Relaxed structures from a DFT study of S on P's site at the coherent twin boundary on (111) in GaP (F-43m); a rotation twin

They can include metastable forms, forms that only their symmetry keeps from distorting, and reference structures, such as a clean host or a free molecule. Many lattices were held, and may come from another functional. Learned potentials proposed many of the starting structures, and made any amorphous part.

A periodic cell with the fault and a point defect at one site (144 Ga, 143 P and 1 S atoms, charge +1), relaxed in r2SCAN:
288
Lattice="11.5961 -6.695 0 0 13.3901 0 0 0 37.8991" pbc="T T T"
P 11.592 -6.694 2.348
P 7.737 0.002 2.349
P 3.867 6.705 2.349
P 5.8 -3.344 2.352
P 9.663 -3.343 2.352
P 3.866 -0.006 2.361
P 1.925 3.357 2.362
P 5.808 3.357 2.361
P 9.666 3.352 2.352
P 0.001 6.7 2.352
P 7.732 6.7 2.352
P 1.933 10.046 2.352
Ga 7.732 -4.459 3.141
Ga 11.588 -4.467 3.133
Ga 5.811 -1.115 3.133
Ga 9.668 -1.114 3.141
Ga 3.867 2.236 3.054
Ga 7.741 2.228 3.133
Ga 1.937 5.596 3.133
Ga 5.796 5.596 3.133
Ga 9.66 5.581 3.141
Ga 0.001 8.931 3.141
Ga 3.866 8.936 3.141
Ga 1.922 12.275 3.133
P 7.73 -4.46 5.509
P 1.941 -1.118 5.503
P 5.788 -1.118 5.503
P 9.661 -1.112 5.509
P -0.001 2.246 5.503
S 3.864 2.235 5.513
P 7.73 2.246 5.503
P 1.923 5.577 5.503
P 5.807 5.576 5.503
P 9.665 5.583 5.509
P -0.001 8.93 5.509
P 3.864 8.928 5.509
Ga 7.734 -2.23 6.309
Ga 11.587 -2.224 6.316
Ga 1.859 1.077 6.335
Ga 5.869 1.077 6.334
Ga 9.665 1.116 6.309
Ga 3.864 4.549 6.334
Ga 7.739 4.472 6.316
Ga 11.592 4.465 6.309
Ga 1.933 7.818 6.309
Ga 5.796 7.817 6.309
Ga 9.659 7.811 6.309
Ga 3.864 11.152 6.315
P 9.661 -5.575 8.668
P 7.725 -2.231 8.668
P 11.588 -2.228 8.672
P 1.94 1.123 8.676
P 5.785 1.123 8.676
P 9.66 1.12 8.668
P 3.862 4.453 8.675
P 7.733 4.468 8.672
P 1.928 7.81 8.668
P 5.797 7.81 8.668
P 0 11.159 8.668
P 3.862 11.154 8.671
Ga 9.657 -3.346 9.472
Ga 3.863 -0.013 9.476
Ga 7.733 -0.002 9.467
Ga 11.591 0.004 9.472
Ga 9.664 3.349 9.472
Ga 1.917 3.356 9.476
Ga 5.807 3.356 9.476
Ga 3.862 6.702 9.467
Ga 7.73 6.699 9.472
Ga 11.588 6.693 9.468
Ga 1.928 10.041 9.472
Ga 5.796 10.04 9.472
P 11.594 -6.695 11.839
P 9.659 -3.348 11.842
P 3.862 -0.002 11.843
P 7.725 0 11.838
P 11.591 -0.001 11.842
P 1.928 3.346 11.843
P 5.795 3.347 11.843
P 9.661 3.347 11.842
P 3.861 6.691 11.838
P 7.728 6.694 11.842
P 1.929 10.04 11.842
P 5.794 10.04 11.842
Ga 7.726 -2.233 12.636
Ga 11.59 -2.233 12.638
Ga 1.929 1.114 12.638
Ga 5.794 1.114 12.638
Ga 9.658 1.115 12.636
Ga 3.861 4.462 12.638
Ga 7.729 4.463 12.638
Ga 11.593 4.462 12.637
Ga 1.929 7.808 12.636
Ga 5.794 7.808 12.636
Ga 9.66 7.81 12.637
Ga 3.861 11.154 12.638
P 7.727 -2.235 14.995
P 11.592 -2.235 14.997
P 1.929 1.112 14.997
P 5.794 1.112 14.996
P 9.659 1.112 14.995
P 3.862 4.459 14.997
P 7.727 4.46 14.997
P 11.592 4.46 14.996
P 1.929 7.806 14.995
P 5.793 7.807 14.995
P 9.66 7.807 14.996
P 3.862 11.154 14.997
Ga 11.592 -4.467 15.788
Ga 5.794 -1.12 15.788
Ga 9.659 -1.12 15.788
Ga 3.861 2.227 15.788
Ga 7.727 2.228 15.788
Ga 11.592 2.228 15.786
Ga 1.929 5.575 15.788
Ga 5.794 5.576 15.788
Ga 9.659 5.575 15.788
Ga 3.861 8.922 15.788
Ga 7.727 8.922 15.786
Ga 1.929 12.27 15.788
P 11.593 -4.47 18.15
P 5.795 -1.122 18.15
P 9.66 -1.122 18.15
P 3.862 2.225 18.15
P 7.727 2.225 18.15
P 11.593 2.226 18.148
P 1.929 5.573 18.15
P 5.794 5.573 18.15
P 9.66 5.573 18.15
P 3.862 8.921 18.15
P 7.727 8.921 18.148
P 1.929 12.268 18.15
Ga 9.66 -3.354 18.94
Ga 3.862 -0.007 18.94
Ga 7.727 -0.006 18.94
Ga 11.593 -0.006 18.94
Ga 1.929 3.341 18.94
Ga 5.795 3.341 18.94
Ga 9.66 3.341 18.94
Ga 3.862 6.689 18.94
Ga 7.727 6.689 18.94
Ga 11.593 6.688 18.941
Ga 1.929 10.036 18.94
Ga 5.795 10.036 18.94
P 9.662 -3.353 21.304
P 3.864 -0.005 21.304
P 7.73 -0.005 21.304
P 1.931 3.342 21.304
P 5.797 3.342 21.304
P 9.662 3.342 21.304
P -0.001 6.69 21.304
P 3.864 6.69 21.304
P 7.729 6.69 21.304
P 11.595 6.69 21.304
P 1.931 10.038 21.304
P 5.797 10.038 21.304
Ga 7.73 -2.237 22.093
Ga 11.595 -2.237 22.093
Ga 1.932 1.111 22.093
Ga 5.797 1.111 22.093
Ga 9.662 1.111 22.093
Ga 3.864 4.458 22.093
Ga 7.73 4.458 22.092
Ga 11.595 4.458 22.093
Ga 1.932 7.806 22.093
Ga 5.797 7.806 22.093
Ga 9.662 7.806 22.093
Ga 3.864 11.153 22.092
P 7.731 -2.235 24.459
P 1.933 1.112 24.459
P 5.799 1.112 24.459
P 9.664 1.112 24.459
P 0.001 4.46 24.459
P 3.866 4.46 24.459
P 7.731 4.46 24.459
P 1.933 7.807 24.459
P 5.799 7.807 24.459
P 9.664 7.807 24.459
P 0 11.155 24.459
P 3.866 11.155 24.458
Ga 5.799 -1.119 25.245
Ga 9.664 -1.119 25.245
Ga 0.001 2.228 25.245
Ga 3.866 2.228 25.245
Ga 7.732 2.228 25.245
Ga 1.934 5.576 25.245
Ga 5.799 5.576 25.245
Ga 9.664 5.576 25.245
Ga 0.001 8.924 25.245
Ga 3.866 8.923 25.245
Ga 7.732 8.923 25.245
Ga 1.933 12.271 25.245
P 7.733 -4.465 27.612
P 1.935 -1.117 27.612
P 5.801 -1.117 27.612
P 9.666 -1.118 27.612
P 0.003 2.23 27.612
P 3.868 2.23 27.612
P 7.733 2.23 27.612
P 1.935 5.577 27.612
P 5.8 5.577 27.612
P 9.666 5.577 27.612
P 0.002 8.925 27.612
P 3.868 8.925 27.612
Ga 5.801 -3.349 28.403
Ga 9.666 -3.349 28.402
Ga 0.002 -0.002 28.403
Ga 3.868 -0.002 28.403
Ga 7.734 -0.002 28.403
Ga 1.935 3.346 28.403
Ga 5.801 3.346 28.403
Ga 9.666 3.346 28.402
Ga 0.003 6.693 28.403
Ga 3.868 6.694 28.403
Ga 7.733 6.693 28.402
Ga 1.935 10.041 28.402
P 5.802 -3.346 30.784
P 9.667 -3.347 30.784
P 0.003 0.001 30.785
P 3.869 0.001 30.784
P 7.735 0.001 30.785
P 1.936 3.349 30.784
P 5.802 3.348 30.784
P 9.667 3.348 30.784
P 0.004 6.696 30.784
P 3.869 6.697 30.785
P 7.734 6.696 30.784
P 1.936 10.044 30.784
Ga 7.735 -4.462 31.569
Ga 1.937 -1.115 31.57
Ga 5.802 -1.114 31.57
Ga 9.668 -1.115 31.57
Ga 0.004 2.233 31.57
Ga 3.869 2.233 31.569
Ga 7.735 2.233 31.57
Ga 1.937 5.58 31.57
Ga 5.802 5.581 31.57
Ga 9.666 5.58 31.57
Ga 0.004 8.928 31.569
Ga 3.869 8.929 31.57
P 7.735 -4.46 33.939
P 1.936 -1.113 33.94
P 5.802 -1.113 33.94
P 9.669 -1.113 33.941
P 0.004 2.235 33.94
P 3.869 2.235 33.94
P 7.735 2.235 33.94
P 1.937 5.583 33.94
P 5.802 5.583 33.94
P 9.666 5.582 33.941
P 0.004 8.93 33.939
P 3.869 8.931 33.941
Ga 9.666 -5.576 34.721
Ga 3.869 -2.226 34.724
Ga 7.735 -2.229 34.721
Ga 1.937 1.12 34.72
Ga 5.802 1.119 34.72
Ga 9.668 1.119 34.721
Ga 0.006 4.466 34.724
Ga 3.869 4.467 34.72
Ga 7.734 4.466 34.724
Ga 1.937 7.815 34.721
Ga 5.802 7.815 34.721
Ga 0.004 11.161 34.721
P 9.665 -5.575 37.094
P 3.868 -2.226 37.099
P 7.735 -2.228 37.094
P 1.935 1.12 37.096
P 5.802 1.12 37.096
P 9.668 1.12 37.094
P 0.004 4.467 37.099
P 3.868 4.47 37.096
P 7.733 4.468 37.099
P 1.935 7.817 37.094
P 5.801 7.817 37.094
P 0.002 11.162 37.094
Ga 5.802 -3.342 37.878
Ga 9.666 -3.344 37.878
Ga 0 0.003 37.874
Ga 3.868 0.008 37.874
Ga 7.737 0.003 37.875
Ga 1.938 3.351 37.874
Ga 5.798 3.351 37.873
Ga 9.667 3.351 37.878
Ga 0.004 6.701 37.878
Ga 3.868 6.703 37.875
Ga 7.733 6.701 37.878
Ga 1.934 10.048 37.878

A periodic cell with the fault and a point defect at one site (144 Ga, 143 P and 1 S atoms, charge +1), relaxed in r2SCAN:
288
Lattice="11.5961 -6.695 0 0 13.3901 0 0 0 37.8991" pbc="T T T"
P 5.799 -3.346 2.354
P 9.664 -3.346 2.354
P 0.001 0.002 2.353
P 3.866 0.002 2.353
P 7.732 0.002 2.354
P 1.934 3.349 2.353
P 5.799 3.349 2.353
P 9.665 3.349 2.354
P 0.001 6.697 2.354
P 3.866 6.697 2.353
P 7.732 6.697 2.354
P 1.934 10.044 2.354
Ga 7.732 -4.462 3.139
Ga 1.934 -1.114 3.138
Ga 5.799 -1.114 3.138
Ga 9.664 -1.114 3.139
Ga 0.001 2.234 3.138
Ga 3.866 2.233 3.138
Ga 7.732 2.233 3.138
Ga 1.934 5.581 3.138
Ga 5.799 5.581 3.138
Ga 9.664 5.581 3.139
Ga 0.001 8.929 3.139
Ga 3.866 8.929 3.139
P 7.73 -4.461 5.509
P 1.932 -1.113 5.508
P 5.798 -1.114 5.508
P 9.663 -1.114 5.509
P 0 2.234 5.508
P 3.865 2.234 5.508
P 7.73 2.234 5.508
P 1.932 5.582 5.508
P 5.797 5.581 5.508
P 9.663 5.581 5.509
P 0 8.929 5.509
P 3.865 8.929 5.509
Ga 9.663 -5.577 6.292
Ga 3.865 -2.229 6.291
Ga 7.731 -2.229 6.292
Ga 1.933 1.118 6.291
Ga 5.798 1.118 6.291
Ga 9.663 1.118 6.292
Ga 0 4.465 6.291
Ga 3.865 4.466 6.291
Ga 7.73 4.466 6.291
Ga 1.933 7.813 6.291
Ga 5.797 7.813 6.292
Ga 0 11.161 6.292
P 9.663 -5.577 8.662
P 3.864 -2.229 8.662
P 7.729 -2.229 8.662
P 11.594 -2.23 8.662
P 1.931 1.118 8.662
P 5.796 1.118 8.662
P 9.661 1.118 8.663
P 3.863 4.465 8.662
P 7.729 4.465 8.662
P 11.595 4.466 8.663
P 1.932 7.812 8.662
P 5.796 7.812 8.662
Ga 5.797 -3.346 9.448
Ga 9.661 -3.346 9.449
Ga 3.864 0.002 9.448
Ga 11.594 0.002 9.448
Ga 1.931 3.35 9.448
Ga 5.796 3.349 9.447
Ga 9.662 3.35 9.449
Ga 7.73 6.697 9.449
Ga 1.931 10.044 9.449
Ga 0 0.003 9.451
Ga 7.728 0.003 9.451
Ga 3.864 6.695 9.451
P 9.66 -3.346 11.833
P 0 0.002 11.838
P 3.863 -0.001 11.836
P 7.727 0.002 11.839
P 11.593 0.002 11.833
P 1.929 3.349 11.835
P 5.797 3.349 11.835
P 9.663 3.349 11.833
P 3.863 6.694 11.838
P 7.73 6.697 11.833
P 1.93 10.042 11.833
P 5.796 10.041 11.833
Ga 9.661 -5.577 12.618
Ga 7.727 -2.232 12.618
Ga 11.591 -2.229 12.615
Ga 1.933 1.118 12.615
Ga 5.793 1.118 12.615
Ga 9.661 1.118 12.618
Ga 3.863 4.461 12.614
Ga 7.732 4.466 12.615
Ga 1.929 7.81 12.618
Ga 5.797 7.81 12.618
Ga -0.001 11.158 12.618
Ga 3.863 11.155 12.615
P 7.729 -2.233 14.99
P 11.589 -2.229 14.986
P 1.921 1.11 15
P 5.805 1.11 14.999
P 9.662 1.115 14.99
P 3.863 4.474 14.999
P 7.734 4.466 14.986
P 11.593 4.462 14.989
P 1.93 7.812 14.99
P 5.796 7.812 14.99
P 9.66 7.811 14.99
P 3.863 11.152 14.986
Ga 3.864 2.231 15.691
Ga 11.584 -4.455 15.771
Ga 5.793 -1.129 15.771
Ga 9.657 -1.114 15.778
Ga 7.738 2.239 15.771
Ga 11.594 2.231 15.778
Ga 1.918 5.582 15.77
Ga 5.808 5.583 15.771
Ga 9.665 5.581 15.778
Ga 3.863 8.921 15.778
Ga 7.729 8.926 15.778
Ga 1.933 12.261 15.771
P 11.594 -4.476 18.141
P 5.807 -1.112 18.141
P 9.665 -1.119 18.147
S 3.863 2.23 18.15
P 7.729 2.219 18.141
P 11.594 2.23 18.147
P 1.941 5.583 18.14
P 5.786 5.583 18.141
P 9.659 5.576 18.147
P 3.863 8.928 18.147
P 7.729 8.925 18.147
P 1.921 12.278 18.141
Ga 9.659 -3.347 18.947
Ga 11.591 0 18.947
Ga 9.664 3.348 18.947
Ga 7.733 6.694 18.947
Ga 1.931 10.037 18.947
Ga 5.796 10.036 18.947
Ga 3.863 -0.085 18.971
Ga 7.739 -0.007 18.954
Ga 1.859 3.387 18.97
Ga 5.868 3.387 18.971
Ga 3.863 6.704 18.954
Ga 11.585 6.688 18.954
P 9.665 -3.352 21.307
P 5.8 -3.347 21.307
P 3.865 0.01 21.313
P 7.736 -0.005 21.311
P 1.943 3.339 21.313
P 5.788 3.339 21.314
P 9.662 3.343 21.307
P 0.003 6.693 21.307
P 3.865 6.699 21.311
P 7.728 6.693 21.307
P 11.591 6.69 21.311
P 1.931 10.043 21.307
Ga 7.733 -2.237 22.106
Ga 11.591 -2.231 22.101
Ga 1.921 1.106 22.109
Ga 5.81 1.106 22.109
Ga 9.667 1.113 22.107
Ga 3.865 4.475 22.109
Ga 7.736 4.464 22.101
Ga 11.594 4.458 22.106
Ga 1.931 7.812 22.106
Ga 5.8 7.812 22.106
Ga 9.66 7.808 22.106
Ga 3.865 11.151 22.101
P 3.866 -2.231 24.46
P 7.733 -2.235 24.465
P 1.934 1.113 24.466
P 5.799 1.113 24.466
P 9.666 1.113 24.465
P 0.004 4.459 24.461
P 3.866 4.461 24.466
P 7.729 4.459 24.461
P 1.934 7.81 24.465
P 5.799 7.81 24.465
P 9.663 7.808 24.465
P 0 11.155 24.465
Ga 5.8 -1.119 25.258
Ga 9.666 -1.119 25.256
Ga -0.001 2.229 25.258
Ga 3.866 2.229 25.258
Ga 7.734 2.229 25.258
Ga 1.933 5.578 25.258
Ga 5.8 5.579 25.258
Ga 9.663 5.576 25.256
Ga 0.001 8.925 25.26
Ga 3.866 8.926 25.256
Ga 7.732 8.924 25.26
Ga 1.933 12.27 25.258
P 5.8 -1.118 27.617
P 9.666 -1.119 27.616
P 0.002 2.229 27.617
P 3.867 2.229 27.617
P 7.732 2.229 27.617
P 1.934 5.577 27.617
P 5.8 5.577 27.617
P 9.664 5.576 27.616
P 0.002 8.924 27.619
P 3.867 8.925 27.616
P 7.732 8.924 27.619
P 1.934 12.272 27.617
Ga 9.665 -3.35 28.415
Ga 3.867 -0.003 28.414
Ga 7.733 -0.003 28.413
Ga 1.934 3.345 28.414
Ga 5.8 3.345 28.415
Ga 9.665 3.345 28.415
Ga 0.002 6.693 28.415
Ga 3.867 6.694 28.413
Ga 7.732 6.692 28.415
Ga 1.934 10.04 28.415
Ga 5.8 10.04 28.415
Ga 0.001 13.387 28.414
P 5.8 -3.349 30.789
P 9.666 -3.349 30.788
P 0.002 -0.001 30.788
P 3.868 -0.001 30.788
P 7.733 -0.001 30.787
P 1.935 3.346 30.788
P 5.8 3.346 30.788
P 9.666 3.346 30.788
P 0.002 6.694 30.789
P 3.868 6.694 30.787
P 7.733 6.694 30.788
P 1.935 10.041 30.788
Ga 7.733 -4.464 31.581
Ga 1.935 -1.117 31.58
Ga 5.801 -1.117 31.58
Ga 9.665 -1.117 31.581
Ga 0.002 2.231 31.58
Ga 3.867 2.231 31.58
Ga 7.733 2.23 31.58
Ga 1.935 5.578 31.58
Ga 5.8 5.579 31.58
Ga 9.666 5.578 31.581
Ga 0.002 8.926 31.581
Ga 3.867 8.925 31.58
P 7.733 -4.464 33.943
P 1.935 -1.116 33.943
P 5.801 -1.116 33.943
P 9.666 -1.116 33.943
P 0.002 2.231 33.943
P 3.868 2.231 33.943
P 7.733 2.231 33.943
P 1.935 5.579 33.943
P 5.8 5.579 33.943
P 9.666 5.579 33.943
P 0.002 8.926 33.943
P 3.868 8.926 33.943
Ga 9.666 -5.579 34.732
Ga 3.868 -2.232 34.731
Ga 7.733 -2.232 34.732
Ga 1.935 1.116 34.731
Ga 5.8 1.115 34.731
Ga 9.666 1.116 34.732
Ga 0.002 4.463 34.732
Ga 3.868 4.463 34.731
Ga 7.733 4.463 34.731
Ga 1.935 7.811 34.732
Ga 5.8 7.81 34.732
Ga 0.002 11.158 34.732
P 9.665 -5.578 37.098
P 3.868 -2.231 37.097
P 7.733 -2.231 37.098
P 1.935 1.117 37.097
P 5.8 1.117 37.097
P 9.666 1.117 37.098
P 0.002 4.464 37.098
P 3.868 4.464 37.097
P 7.733 4.464 37.098
P 1.935 7.812 37.098
P 5.8 7.812 37.098
P 0.002 11.159 37.098
Ga 5.8 -3.346 37.885
Ga 9.666 -3.347 37.885
Ga 0.002 0.001 37.885
Ga 3.868 0.001 37.884
Ga 7.733 0.001 37.885
Ga 1.935 3.349 37.884
Ga 5.8 3.348 37.884
Ga 9.666 3.348 37.885
Ga 0.002 6.696 37.885
Ga 3.868 6.696 37.884
Ga 7.733 6.696 37.885
Ga 1.935 10.044 37.884

A periodic cell with the fault and a point defect at one site (144 Ga, 143 P and 1 S atoms, charge +1), relaxed in r2SCAN:
288
Lattice="11.5961 -6.695 0 0 13.3901 0 0 0 37.8991" pbc="T T T"
P 9.654 -3.352 2.345
P 3.865 0.012 2.346
P 1.943 3.342 2.345
P 9.673 3.343 2.346
P 7.732 6.707 2.346
P 1.923 10.037 2.346
P 5.797 -3.346 2.353
S 0.001 0.001 2.356
P 7.731 0.001 2.353
P 5.8 3.35 2.352
P 0 6.694 2.352
P 3.865 6.696 2.352
Ga 7.723 -4.458 3.16
Ga 2.004 -1.157 3.178
Ga 5.801 -1.117 3.153
Ga 9.665 -1.112 3.153
Ga 3.874 2.238 3.16
Ga 7.727 2.232 3.153
Ga 0 2.315 3.177
Ga 9.593 5.538 3.177
Ga 1.932 5.583 3.152
Ga 5.796 5.578 3.153
Ga 0 8.918 3.16
Ga 3.869 8.926 3.153
P 7.725 -4.459 5.517
P 1.921 -1.108 5.52
P 5.796 -1.112 5.513
P 9.661 -1.116 5.513
P -0.001 2.221 5.52
P 3.869 2.236 5.517
P 7.732 2.233 5.513
P 1.933 5.579 5.513
P 5.798 5.583 5.513
P 9.674 5.587 5.52
P -0.001 8.922 5.517
P 3.863 8.928 5.513
Ga 9.65 -5.57 6.316
Ga 3.869 -2.233 6.307
Ga 7.729 -2.227 6.312
Ga 1.944 1.124 6.316
Ga 5.8 1.117 6.312
Ga 9.661 1.115 6.312
Ga -0.001 4.47 6.307
Ga 3.866 4.468 6.312
Ga 7.726 4.462 6.306
Ga 1.934 7.809 6.312
Ga 5.794 7.812 6.312
Ga -0.001 11.145 6.316
P 9.661 -5.576 8.671
P 3.86 -2.227 8.665
P 7.728 -2.228 8.67
P 11.594 -2.232 8.665
P 1.931 1.119 8.672
P 5.798 1.119 8.669
P 9.661 1.117 8.669
P 3.864 4.467 8.669
P 7.732 4.468 8.665
P 11.594 4.466 8.671
P 1.931 7.812 8.669
P 5.794 7.814 8.67
Ga 11.594 -6.692 9.469
Ga 5.795 -3.344 9.467
Ga 9.66 -3.343 9.468
Ga 3.866 0.004 9.468
Ga 7.729 0.003 9.47
Ga 11.594 0.001 9.467
Ga 9.66 3.348 9.468
Ga 1.932 3.352 9.468
Ga 5.798 3.351 9.466
Ga 3.863 6.698 9.47
Ga 7.726 6.698 9.468
Ga 1.931 10.043 9.468
P 11.593 -6.692 11.84
P 5.794 -3.344 11.839
P 9.66 -3.344 11.84
P 3.862 0.003 11.84
P 7.728 0.003 11.841
P 11.593 0.003 11.839
P 1.93 3.351 11.84
P 5.796 3.351 11.838
P 9.66 3.351 11.84
P 3.863 6.699 11.842
P 7.728 6.698 11.84
P 1.93 10.046 11.84
Ga 9.66 -5.576 12.634
Ga 3.862 -2.228 12.634
Ga 7.727 -2.229 12.634
Ga 11.593 -2.229 12.634
Ga 1.93 1.119 12.634
Ga 5.795 1.12 12.634
Ga 9.661 1.119 12.634
Ga 3.863 4.467 12.634
Ga 7.728 4.466 12.634
Ga 11.593 4.466 12.634
Ga 1.929 7.814 12.634
Ga 5.795 7.815 12.634
P 9.661 -5.576 14.995
P 3.863 -2.229 14.995
P 7.728 -2.229 14.995
P 11.594 -2.229 14.995
P 1.93 1.119 14.995
P 5.795 1.119 14.995
P 9.661 1.119 14.995
P 3.863 4.466 14.995
P 7.728 4.466 14.995
P 11.594 4.466 14.994
P 1.93 7.814 14.995
P 5.796 7.814 14.995
Ga 7.729 -4.461 15.785
Ga 11.594 -4.461 15.785
Ga 1.93 -1.113 15.785
Ga 5.796 -1.113 15.785
Ga 9.661 -1.113 15.785
Ga 3.863 2.234 15.785
Ga 7.729 2.234 15.785
Ga 11.594 2.235 15.785
Ga 1.931 5.582 15.785
Ga 5.796 5.582 15.785
Ga 9.661 5.582 15.785
Ga 3.863 8.929 15.785
P 7.729 -4.462 18.149
P 11.595 -4.462 18.149
P 1.931 -1.115 18.149
P 5.797 -1.115 18.149
P 9.662 -1.115 18.149
P 3.864 2.233 18.149
P 7.729 2.233 18.149
P 11.595 2.233 18.149
P 1.931 5.58 18.149
P 5.797 5.58 18.149
P 9.662 5.58 18.149
P 3.864 8.928 18.149
Ga 11.595 -6.694 18.938
Ga 5.796 -3.347 18.938
Ga 9.662 -3.347 18.938
Ga 3.864 0.001 18.937
Ga 7.729 0.001 18.938
Ga 11.595 0.001 18.938
Ga 1.931 3.348 18.937
Ga 5.797 3.348 18.938
Ga 9.662 3.348 18.937
Ga 3.864 6.696 18.938
Ga 7.729 6.696 18.937
Ga 1.931 10.043 18.937
P 5.798 -3.348 21.304
P 9.663 -3.348 21.304
P 0 -0.001 21.304
P 3.865 -0.001 21.304
P 7.731 -0.001 21.304
P 1.933 3.347 21.304
P 5.798 3.347 21.304
P 9.663 3.347 21.304
P 0 6.694 21.304
P 3.865 6.694 21.304
P 7.73 6.695 21.304
P 1.932 10.042 21.304
Ga 9.663 -5.58 22.09
Ga 3.865 -2.232 22.091
Ga 7.731 -2.232 22.091
Ga 1.933 1.115 22.09
Ga 5.798 1.115 22.091
Ga 9.663 1.115 22.091
Ga 0 4.462 22.091
Ga 3.865 4.463 22.091
Ga 7.731 4.463 22.091
Ga 1.933 7.81 22.091
Ga 5.798 7.81 22.091
Ga 0 11.157 22.09
P 9.665 -5.581 24.458
P 7.732 -2.234 24.459
P 1.934 1.114 24.458
P 5.8 1.114 24.459
P 9.665 1.113 24.46
P 0.002 4.461 24.459
P 3.867 4.461 24.459
P 7.732 4.461 24.459
P 1.934 7.808 24.459
P 5.8 7.809 24.459
P 0.002 11.156 24.458
P 3.867 11.156 24.459
Ga 5.799 -1.118 25.244
Ga 9.665 -1.118 25.244
Ga 0.002 2.23 25.243
Ga 3.867 2.229 25.244
Ga 7.732 2.229 25.244
Ga 1.934 5.576 25.244
Ga 5.8 5.577 25.244
Ga 9.665 5.577 25.243
Ga 0.002 8.925 25.244
Ga 3.867 8.924 25.244
Ga 7.733 8.924 25.244
Ga 1.935 12.272 25.243
P 7.734 -4.466 27.613
P 5.801 -1.119 27.613
P 9.667 -1.119 27.613
P 0.003 2.229 27.612
P 3.868 2.228 27.612
P 7.734 2.229 27.613
P 1.936 5.576 27.613
P 5.802 5.576 27.613
P 9.666 5.576 27.612
P 0.003 8.923 27.613
P 3.868 8.924 27.613
P 1.936 12.271 27.612
Ga 9.667 -3.351 28.401
Ga 3.868 -0.003 28.401
Ga 7.734 -0.003 28.401
Ga 1.936 3.344 28.401
Ga 5.801 3.344 28.402
Ga 9.667 3.344 28.402
Ga 0.003 6.692 28.402
Ga 3.869 6.692 28.401
Ga 7.734 6.692 28.401
Ga 1.935 10.04 28.401
Ga 5.802 10.039 28.402
Ga 0.003 13.387 28.399
P 5.803 -3.351 30.786
P 9.667 -3.35 30.785
P 0.003 -0.003 30.783
P 3.869 -0.003 30.785
P 7.734 -0.003 30.784
P 1.936 3.345 30.785
P 5.8 3.344 30.786
P 9.667 3.345 30.785
P 0.003 6.694 30.786
P 3.869 6.692 30.784
P 7.734 6.692 30.785
P 1.936 10.04 30.785
Ga 7.736 -4.467 31.57
Ga 1.936 -1.118 31.567
Ga 5.802 -1.119 31.568
Ga 9.667 -1.118 31.568
Ga 0.004 2.229 31.567
Ga 3.867 2.228 31.57
Ga 7.734 2.228 31.568
Ga 1.937 5.577 31.568
Ga 5.801 5.576 31.568
Ga 9.667 5.577 31.567
Ga 0.004 8.926 31.57
Ga 3.869 8.924 31.568
P 7.736 -4.466 33.944
P 1.937 -1.118 33.94
P 5.802 -1.118 33.939
P 9.666 -1.115 33.939
P 0.003 2.231 33.94
P 3.866 2.229 33.944
P 7.732 2.229 33.939
P 1.936 5.579 33.939
P 5.799 5.577 33.939
P 9.665 5.577 33.94
P 0.003 8.928 33.944
P 3.87 8.924 33.939
Ga 9.669 -5.582 34.719
Ga 3.871 -2.235 34.718
Ga 7.735 -2.232 34.721
Ga 1.932 1.113 34.719
Ga 5.801 1.112 34.722
Ga 9.665 1.116 34.722
Ga 0.003 4.465 34.717
Ga 3.866 4.462 34.721
Ga 7.731 4.46 34.718
Ga 1.937 7.811 34.721
Ga 5.801 7.808 34.722
Ga 0.003 11.161 34.718
P 9.656 -5.574 37.105
P 3.873 -2.236 37.091
P 7.732 -2.23 37.094
P 1.944 1.121 37.105
P 5.8 1.115 37.094
P 9.664 1.115 37.094
P 0.002 4.471 37.09
P 3.867 4.465 37.094
P 7.726 4.46 37.091
P 1.935 7.81 37.094
P 5.799 7.81 37.094
P 0.001 11.147 37.105
Ga 0.002 0 37.797
Ga 5.805 -3.35 37.883
Ga 9.668 -3.334 37.874
Ga 3.877 -0.01 37.875
Ga 7.732 0 37.883
Ga 5.795 3.345 37.883
Ga 9.652 3.344 37.875
Ga 1.931 3.361 37.874
Ga 0.002 6.701 37.883
Ga 3.867 6.695 37.883
Ga 7.723 6.686 37.875
Ga 1.947 10.039 37.875
